Relaxed structures: P21/c NdPO4(011) on I-42d CuGaS2(101)

1 cell of NdPO4(011) on 2 of CuGaS2(101), with [100] along [11-1]; the film is strained by +3.6% and −1.4% in the plane and −0.9% along its normal. The learned potential PET-MAD placed the film on the substrate, for up to three pairs of terminations. DFT then relaxed up to 6 Å on each side of the interface, with the rest of the substrate held and the rest of the film rigid, and the same atoms of each slab alone.

The interface (20 Cu, 20 Ga, 16 Nd, 64 O, 16 P and 40 S atoms), relaxed in r2SCAN+rVV10:
176
Lattice="-2.6528 5.8653 0 -7.9583 -5.8653 0 0 0 57.6" pbc="T T F"
S -6.952 1.563 6.843
S -1.647 1.563 6.843
Cu -8.031 -5.598 7.398
Cu -5.378 0.267 7.398
Cu -8.263 -3.011 8.05
Cu -5.611 2.854 8.05
S -9.19 -0.915 8.35
S -3.884 -0.915 8.35
Ga -7.873 0.956 8.801
Ga -2.568 0.956 8.801
S -6.598 -3.18 9.506
S -3.945 2.685 9.506
Ga -5.313 -1.379 10.096
Ga -2.66 4.486 10.096
S -6.64 0.38 10.68
S -1.335 0.38 10.68
Cu -7.958 -3.727 11.257
Cu -5.305 2.138 11.257
S -9.282 -1.967 11.857
S -3.977 -1.967 11.857
Cu -7.958 -0.2 12.448
Cu -2.653 -0.2 12.448
S -6.632 -4.301 13.037
S -3.979 1.565 13.037
Ga -5.306 -2.533 13.631
Ga -2.653 3.332 13.631
S -6.634 -0.767 14.223
S -1.329 -0.767 14.223
Ga -7.958 -4.866 14.814
Ga -5.306 0.999 14.814
S -6.632 2.767 15.408
S -1.326 2.767 15.408
Cu -7.958 -1.333 15.997
Cu -2.653 -1.333 15.997
S -9.282 0.433 16.589
S -3.977 0.433 16.589
Cu -5.306 -3.666 17.18
Cu -2.653 2.199 17.18
S -6.632 -1.901 17.769
S -3.979 3.964 17.769
Ga -5.306 -0.134 18.363
Ga -2.653 5.732 18.363
S -6.634 1.633 18.954
S -1.329 1.633 18.954
Ga -7.958 -2.466 19.546
Ga -5.306 3.399 19.546
S -9.285 -0.699 20.14
S -3.979 -0.699 20.14
Cu -7.958 1.066 20.729
Cu -2.653 1.066 20.729
S -6.629 -3.033 21.32
S -3.977 2.832 21.32
Cu -5.306 -1.267 21.912
Cu -2.653 4.599 21.912
S -6.632 0.499 22.501
S -1.326 0.499 22.501
Ga -7.958 -3.599 23.095
Ga -5.306 2.266 23.095
S -9.287 -1.833 23.686
S -3.982 -1.833 23.686
Ga -7.958 -0.067 24.271
Ga -2.642 -0.065 24.283
S -6.641 -4.179 24.888
S -3.973 1.695 24.874
Cu -5.313 -2.399 25.487
Cu -2.658 3.467 25.457
S -6.653 -0.622 26.051
S -1.305 -0.618 26.054
Cu -7.912 -4.735 26.739
Cu -5.201 1.033 26.688
S -9.256 -2.94 27.209
S -6.541 2.843 27.162
Ga -2.65 -1.162 27.827
Ga -7.976 -1.139 27.863
Ga -5.638 -3.333 28.495
S -3.973 0.514 28.534
S -9.338 0.56 28.616
Ga -2.673 2.308 28.905
S -6.565 -1.653 29.511
S -4.063 3.966 29.55
O -1.582 1.911 30.457
O -8.921 -1.683 31.565
Nd -0.318 -0.217 31.678
P -1.576 2.792 31.752
O -5.764 -2.587 32.241
O -3.01 3.074 32.22
O -2.487 -0.938 32.507
O -8.856 0.771 32.506
O -8.729 -3.924 32.736
O -4.789 0.128 32.991
Nd -7.046 -0.826 33.11
P -5.677 -3.789 33.15
O -6.875 1.673 33.507
P -3.446 -0.374 33.568
Nd -4.687 2.557 33.774
O -2.978 5.418 34.026
O -2.898 0.893 34.266
O -6.416 -3.428 34.478
O -8.798 -1.69 34.649
O -3.629 -1.551 34.569
P -2.205 4.686 35.133
Nd -0.787 1.737 35.172
O -6.275 -0.567 35.367
O -3.013 3.417 35.543
O -5.356 1.772 36.028
O -10.06 -0.096 36.213
Nd -4.954 -2.469 36.388
P -6.101 0.478 36.473
O -2.128 0.798 36.969
O -7.418 0.983 37.046
O -7.25 -3.31 37.147
O -2.915 -1.589 37.411
O -5.277 -0.252 37.538
O -9.392 -2.236 37.759
Nd -3.686 2.582 37.881
P -2.295 -0.329 37.995
P -8.047 -2.69 38.324
Nd -9.311 0.262 38.438
O -3.607 5.083 38.567
O -5.069 -2.766 38.781
O -7.427 -1.431 38.91
O -3.095 0.295 39.169
O -8.211 -3.819 39.347
O -5.579 1.868 39.273
P -6.89 2.391 39.848
Nd -5.411 -0.506 39.915
O -2.97 2.91 40.128
O -7.686 1.152 40.317
O -9.874 -0.653 40.713
O -3.99 -2.409 40.91
Nd -1.539 1.012 41.116
P -2.719 3.978 41.185
O -6.696 -1.544 41.684
O -4.027 4.507 41.761
O -3.859 0.213 41.862
O -7.483 -3.932 42.126
O -1.886 3.271 42.253
O -6.001 1.287 42.474
Nd -8.254 0.24 42.596
P -6.862 -2.671 42.71
P -4.657 0.833 43.039
Nd -3.267 -2.081 43.154
O -5.522 -3.125 43.282
O -1.678 0.758 43.496
O -4.036 2.092 43.625
O -7.663 -2.047 43.884
O -10.146 -0.474 43.988
O -4.82 -0.295 44.062
P -0.858 0.027 44.576
Nd -2.017 2.99 44.711
O -7.441 0.62 44.878
O -4.238 4.606 45.051
O -3.971 -2.871 45.561
O -0.684 1.052 45.696
Nd -6.143 -1.265 45.92
P -7.375 1.693 45.959
O -6.115 -3.734 46.412
O -3.33 2.085 46.59
O -8.532 -2.01 46.706
O -4.051 -0.33 46.923
O -6.571 1.028 47.086
Nd -4.965 3.83 47.44
P -3.494 0.933 47.611
O -2.736 4.709 47.676
Nd -7.847 -4.434 48.024
P -9.244 -1.557 48.022
O -2.157 0.451 48.198
O -6.151 -1.579 48.3
O -8.667 -0.228 48.564
O -4.437 1.505 48.688
O -9.132 -2.694 49.014
O -3.938 -2.538 49.195
Nd -6.626 0.697 49.442
P -5.433 -2.229 49.52
O -6.032 -3.639 49.753
O -5.615 -1.198 50.627

The strained slab of P21/c NdPO4(011) alone (16 Nd, 64 O and 16 P atoms), relaxed in r2SCAN+rVV10:
96
Lattice="-2.6528 5.8653 0 -7.9583 -5.8653 0 0 0 33.6" pbc="T T F"
O -1.324 1.686 6.849
O -8.886 -1.732 7.756
Nd -0.32 -0.194 8.039
P -1.515 2.712 7.962
O -3.01 3.029 8.298
O -5.864 -2.625 8.423
O -2.48 -0.992 8.753
O -8.885 0.739 8.821
O -8.75 -3.839 9.158
O -4.787 0.056 9.245
P -5.672 -3.788 9.373
Nd -7.075 -0.872 9.397
O -6.845 1.687 9.623
P -3.44 -0.427 9.825
Nd -4.64 2.514 9.978
O -3 5.387 10.329
O -2.899 0.845 10.516
O -6.335 -3.401 10.736
O -3.599 -1.606 10.824
O -8.78 -1.656 10.969
P -2.203 4.679 11.437
Nd -8.744 -4.112 11.472
O -6.264 -0.56 11.643
O -2.984 3.385 11.819
O -5.357 1.775 12.286
O -10.085 -0.097 12.51
Nd -4.935 -2.464 12.664
P -6.094 0.484 12.752
O -2.122 0.805 13.253
O -7.412 0.99 13.33
O -7.244 -3.303 13.431
O -2.909 -1.583 13.694
O -5.271 -0.245 13.821
O -9.385 -2.229 14.043
Nd -3.68 2.589 14.164
P -2.289 -0.322 14.278
P -8.041 -2.683 14.608
Nd -9.305 0.268 14.722
O -3.601 5.09 14.851
O -5.063 -2.759 15.065
O -7.421 -1.424 15.194
O -3.089 0.302 15.452
O -8.205 -3.812 15.631
O -5.573 1.875 15.557
P -6.883 2.398 16.132
Nd -5.405 -0.5 16.199
O -2.964 2.916 16.412
O -7.68 1.159 16.601
O -9.868 -0.647 16.997
O -3.984 -2.402 17.194
Nd -1.533 1.019 17.4
P -2.713 3.985 17.469
O -6.69 -1.537 17.968
O -4.021 4.513 18.045
O -3.853 0.22 18.146
O -7.477 -3.925 18.41
O -1.88 3.278 18.537
O -5.995 1.294 18.758
Nd -8.248 0.247 18.88
P -6.856 -2.664 18.994
P -4.651 0.84 19.323
Nd -3.261 -2.074 19.437
O -5.516 -3.118 19.566
O -1.672 0.764 19.78
O -4.03 2.099 19.909
O -7.657 -2.04 20.168
O -10.14 -0.468 20.272
O -4.814 -0.289 20.346
P -0.852 0.034 20.86
Nd -2.011 2.997 20.995
O -7.435 0.627 21.162
O -4.232 4.613 21.335
O -3.965 -2.864 21.845
O -0.678 1.058 21.979
Nd -6.137 -1.258 22.204
P -7.369 1.7 22.243
O -6.109 -3.727 22.696
O -3.324 2.092 22.874
O -8.525 -2.003 22.989
O -4.045 -0.324 23.207
O -6.565 1.034 23.369
Nd -4.959 3.837 23.724
P -3.488 0.94 23.895
O -2.73 4.716 23.96
Nd -7.841 -4.428 24.308
P -9.238 -1.55 24.306
O -2.151 0.458 24.482
O -6.144 -1.573 24.584
O -8.661 -0.222 24.847
O -4.431 1.511 24.972
O -9.126 -2.687 25.298
O -3.931 -2.531 25.479
Nd -6.62 0.704 25.726
P -5.427 -2.222 25.804
O -6.026 -3.632 26.036
O -5.609 -1.191 26.911

The interface (20 Cu, 20 Ga, 16 Nd, 64 O, 16 P and 40 S atoms), relaxed in r2SCAN+rVV10:
176
Lattice="-2.6528 5.8653 0 -7.9583 -5.8653 0 0 0 57.6" pbc="T T F"
S -9.284 -0.834 6.946
S -3.979 -0.834 6.946
S -6.692 -3.13 7.933
S -4.04 2.735 7.933
Ga -8.339 0.771 8.072
Ga -3.034 0.771 8.072
Ga -5.313 -1.472 8.626
Ga -2.661 4.394 8.626
S -6.557 0.371 9.354
S -1.252 0.371 9.354
Cu -7.859 -3.69 9.814
Cu -5.207 2.175 9.814
S -9.297 -1.992 10.456
S -3.992 -1.992 10.456
Cu -7.992 -0.219 11.037
Cu -2.686 -0.22 11.037
S -6.631 -4.296 11.649
S -3.979 1.569 11.649
Ga -5.306 -2.533 12.238
Ga -2.653 3.332 12.238
S -6.634 -0.767 12.83
S -1.329 -0.767 12.83
Ga -7.958 -4.866 13.421
Ga -5.306 0.999 13.421
S -6.632 2.767 14.015
S -1.326 2.767 14.015
Cu -7.958 -1.333 14.604
Cu -2.653 -1.333 14.604
S -9.282 0.433 15.196
S -3.977 0.433 15.196
Cu -5.306 -3.666 15.787
Cu -2.653 2.199 15.787
S -6.632 -1.901 16.376
S -3.979 3.964 16.376
Ga -5.306 -0.134 16.97
Ga -2.653 5.732 16.97
S -6.634 1.633 17.561
S -1.329 1.633 17.561
Ga -7.958 -2.466 18.153
Ga -5.306 3.399 18.153
S -9.285 -0.699 18.747
S -3.979 -0.699 18.747
Cu -7.958 1.066 19.336
Cu -2.653 1.066 19.336
S -6.629 -3.033 19.927
S -3.977 2.832 19.927
Cu -5.306 -1.267 20.519
Cu -2.653 4.599 20.519
S -6.632 0.499 21.108
S -1.326 0.499 21.108
Ga -7.958 -3.599 21.702
Ga -5.306 2.266 21.702
S -9.287 -1.833 22.293
S -3.982 -1.833 22.293
Ga -7.958 -0.067 22.885
Ga -2.653 -0.067 22.885
S -6.632 -4.165 23.478
S -3.979 1.701 23.478
Cu -5.306 -2.4 24.068
Cu -2.653 3.466 24.068
S -6.595 -0.627 24.648
S -1.333 -0.639 24.652
Cu -7.959 -4.747 25.237
Cu -5.277 1.139 25.302
S -9.256 -2.964 25.808
S -6.675 2.869 25.86
Ga -2.682 -1.251 26.39
Ga -7.911 -1.225 26.42
S -9.199 0.575 26.93
S -3.927 0.561 27.077
Ga -2.502 2.291 27.653
Ga -5.264 -3.535 27.751
S -3.958 4.033 28.132
S -6.607 -1.709 28.252
Cu -0.18 0.059 28.318
Cu -5.648 0.336 28.458
Cu -5.293 2.763 29.289
S -1.189 1.694 29.377
S -7.058 1.613 29.684
Cu -7.827 -2.471 29.905
O -3.815 2.251 30.694
O -2.945 4.681 31.35
Nd -2.433 0.409 31.647
P -3.625 3.354 31.736
O -7.921 -2.132 31.916
O -5.022 3.812 32.234
O -4.602 -0.445 32.391
O -8.321 -4.591 32.551
O -2.761 2.643 32.801
O -6.894 0.605 32.926
P -7.745 -3.23 32.983
Nd -9.143 -0.316 33.02
O -6.274 -3.595 33.252
P -5.525 0.152 33.469
Nd -4.098 -2.76 33.643
O -2.464 0.176 34
O -4.969 1.449 34.108
O -8.398 -2.665 34.28
O -5.66 -1 34.506
O -2.936 4.81 34.578
P -1.653 -0.565 35.068
Nd -2.881 2.358 35.119
O -8.367 0.038 35.283
O -5.085 4.008 35.471
O -4.792 -3.492 35.923
O -1.534 0.518 36.15
Nd -7.021 -1.848 36.306
P -8.188 1.085 36.385
O -4.212 1.412 36.886
O -6.849 -4.269 36.963
O -9.334 -2.697 37.063
O -4.999 -0.976 37.327
O -7.361 0.361 37.454
O -3.517 4.243 37.676
Nd -5.77 3.195 37.797
P -4.379 0.284 37.911
P -2.173 3.789 38.241
Nd -0.784 0.875 38.355
O -3.038 -0.169 38.484
O -7.153 -2.152 38.698
O -9.511 -0.818 38.827
O -5.179 0.909 39.085
O -5.01 -3.384 39.189
O -2.337 2.66 39.264
P -6.321 -2.861 39.765
Nd -7.495 0.107 39.832
O -5.053 3.523 40.045
O -7.118 -4.1 40.234
O -1.347 -0.04 40.63
O -6.074 -1.796 40.826
Nd -3.623 1.625 41.032
P -2.151 -1.274 41.102
O -8.78 -0.931 41.601
O -3.458 -0.746 41.678
O -5.943 0.826 41.779
O -1.609 2.547 42.043
O -3.97 3.884 42.169
O -5.432 -3.965 42.391
Nd -7.685 -5.012 42.512
P -8.947 -2.058 42.626
P -6.741 1.446 42.956
Nd -5.351 -1.467 43.07
O -7.606 -2.512 43.199
O -3.762 1.371 43.413
O -6.12 2.705 43.542
O -9.747 -1.434 43.8
O -1.619 0.139 43.905
O -6.904 0.318 43.979
P -2.942 0.64 44.492
Nd -4.101 3.604 44.628
O -6.873 -4.632 44.794
O -3.669 -0.646 44.968
O -6.055 -2.258 45.478
O -2.769 1.665 45.612
Nd -8.227 -0.651 45.837
P -6.806 -3.559 45.876
O -8.199 -3.121 46.329
O -5.414 2.698 46.507
O -2.657 4.468 46.622
O -6.135 0.283 46.84
O -6.002 -4.225 47.002
Nd -4.396 -1.422 47.356
P -5.578 1.546 47.528
O -2.167 -0.543 47.593
Nd -1.973 2.044 47.941
P -3.37 4.921 47.939
O -4.241 1.064 48.115
O -8.235 -0.966 48.217
O -8.098 -5.481 48.48
O -6.521 2.118 48.605
O -3.258 3.785 48.931
O -6.021 -1.925 49.111
P -7.517 -1.615 49.437
Nd -8.71 1.31 49.359
O -8.116 -3.026 49.669
O -7.699 -0.585 50.544
